Relaxed surfaces of LiAu7 (I4/mmm)

Miller indices refer to the conventional cell with roughly a = 4.0 Å, c = 16.4 Å. A slab's termination, or an adsorbate's site, needn't be the most stable one. Unless it was free, the lattice is the bulk crystal's, which may come from another functional.

A (001) slab (7 Au and 1 Li atoms), relaxed in r2SCAN with the first 4 atoms held:
8
Lattice="4.0137 0 0 0 4.0137 0 0 0 20.5154" pbc="T T F"
Au 0 0 5.906
Au 2.007 2.007 5.968
Au 2.007 0 8.098
Au 0 2.007 8.098
Li 0 0 10.141
Au 2.007 2.007 10.119
Au 2.007 0 12.107
Au 0 2.007 12.107

A (001) slab with H added as an adsorbate (14 Au, 1 H and 2 Li atoms), relaxed in r2SCAN with the first 8 atoms held:
17
Lattice="4.0137 4.0137 0 -4.0137 4.0137 0 0 0 20.5154" pbc="T T F"
Au 0 2.007 5.901
Au -2.007 4.014 5.901
Au 2.007 4.014 5.901
Au 0 6.021 5.901
Li 0 0 7.889
Au -2.007 2.007 7.889
Au 2.007 2.007 7.889
Li 0 4.014 7.889
Au -0.036 1.961 9.896
Au -2.052 3.978 9.896
Au 1.952 3.982 9.939
Au -0.031 5.966 9.939
Au 1.958 1.958 12.032
Au 3.961 3.961 12.103
Au 1.896 5.91 12.136
Au -0.047 3.967 12.216
H -1.109 2.905 13.143

A (001) slab with H added as an adsorbate (14 Au, 1 H and 2 Li atoms), relaxed in r2SCAN with the first 8 atoms held:
17
Lattice="4.0137 4.0137 0 -4.0137 4.0137 0 0 0 20.5154" pbc="T T F"
Au 0 0 5.906
Au 0 4.014 5.906
Au -2.007 2.007 5.968
Au 2.007 2.007 5.968
Au 0 2.007 8.098
Au -2.007 4.014 8.098
Au 2.007 4.014 8.098
Au 0 6.021 8.098
Au -1.966 1.966 10.122
Au 2.003 2.011 10.133
Li -3.965 3.965 10.156
Li 0.03 3.984 10.151
Au -1.904 3.931 12.108
Au 0.083 5.918 12.108
Au 0.137 1.93 12.222
Au 2.084 3.877 12.222
H -0.987 0.987 13.189

A (001) slab with H added as an adsorbate (14 Au, 1 H and 2 Li atoms), relaxed in r2SCAN with the first 8 atoms held:
17
Lattice="4.0137 4.0137 0 -4.0137 4.0137 0 0 0 20.5154" pbc="T T F"
Au 0 2.007 5.901
Au -2.007 4.014 5.901
Au 2.007 4.014 5.901
Au 0 6.021 5.901
Li 0 0 7.889
Au -2.007 2.007 7.889
Au 2.007 2.007 7.889
Li 0 4.014 7.889
Au 0.008 1.993 9.916
Au -2.007 4.015 9.928
Au 2.007 3.999 9.909
Au -0.008 6.007 9.916
Au 2.007 6.006 12.014
Au 0.02 3.982 12.097
Au -0.02 7.996 12.097
Au -2.007 5.961 12.166
H 2.007 2.124 13.738

A (001) slab with O added as an adsorbate (14 Au, 2 Li and 1 O atoms), relaxed in r2SCAN with the first 8 atoms held:
17
Lattice="4.0137 4.0137 0 -4.0137 4.0137 0 0 0 20.5154" pbc="T T F"
Au 0 0 5.906
Au 0 4.014 5.906
Au -2.007 2.007 5.968
Au 2.007 2.007 5.968
Au 0 2.007 8.098
Au -2.007 4.014 8.098
Au 2.007 4.014 8.098
Au 0 6.021 8.098
Au 2.006 2.006 10.046
Li 0 0 10.126
Li -0.003 4.01 10.126
Au 2.006 6.019 10.16
Au -0.033 2.004 12.114
Au -2.009 3.981 12.114
Au 2.004 4.03 12.102
Au 0.016 6.018 12.102
O 1.966 1.966 13.127

A (001) slab with O added as an adsorbate (14 Au, 2 Li and 1 O atoms), relaxed in r2SCAN with the first 8 atoms held:
17
Lattice="4.0137 4.0137 0 -4.0137 4.0137 0 0 0 20.5154" pbc="T T F"
Au 0 2.007 5.901
Au -2.007 4.014 5.901
Au 2.007 4.014 5.901
Au 0 6.021 5.901
Li 0 0 7.889
Au -2.007 2.007 7.889
Au 2.007 2.007 7.889
Li 0 4.014 7.889
Au 0.006 1.893 9.804
Au -0.005 5.923 9.818
Au -1.976 3.903 10.024
Au 1.99 3.919 10.036
Au -1.528 1.738 12.216
Au 1.618 1.73 12.157
Au 0.042 7.378 12.171
Au 0.053 4.587 12.281
O 0.063 2.715 13.213

A (001) slab with O added as an adsorbate (14 Au, 2 Li and 1 O atoms), relaxed in r2SCAN with the first 8 atoms held:
17
Lattice="4.0137 4.0137 0 -4.0137 4.0137 0 0 0 20.5154" pbc="T T F"
Au 0 0 5.906
Au 0 4.014 5.906
Au -2.007 2.007 5.968
Au 2.007 2.007 5.968
Au 0 2.007 8.098
Au -2.007 4.014 8.098
Au 2.007 4.014 8.098
Au 0 6.021 8.098
Li 0 0.014 9.931
Li 0 4.084 10.02
Au -1.94 2.02 10.187
Au 1.94 2.02 10.187
Au 0 6.594 12.031
Au 0 1.235 12.201
Au -1.511 4.2 12.193
Au 1.511 4.2 12.193
O 0 3.108 13.183

A (001) slab (14 Au and 2 Li atoms), relaxed in r2SCAN with the first 8 atoms held:
16
Lattice="4.0137 4.0137 0 -4.0137 4.0137 0 0 0 20.5154" pbc="T T F"
Au 0 2.007 5.901
Au -2.007 4.014 5.901
Au 2.007 4.014 5.901
Au 0 6.021 5.901
Li 0 0 7.889
Au -2.007 2.007 7.889
Au 2.007 2.007 7.889
Li 0 4.014 7.889
Au -0.001 2.008 9.919
Au -2.007 4.014 9.92
Au 2.006 4.014 9.92
Au 0 6.021 9.92
Au -2.002 2.008 12.052
Au 2.001 2.008 12.052
Au -0.001 4.02 12.132
Au -0.001 8.023 12.132
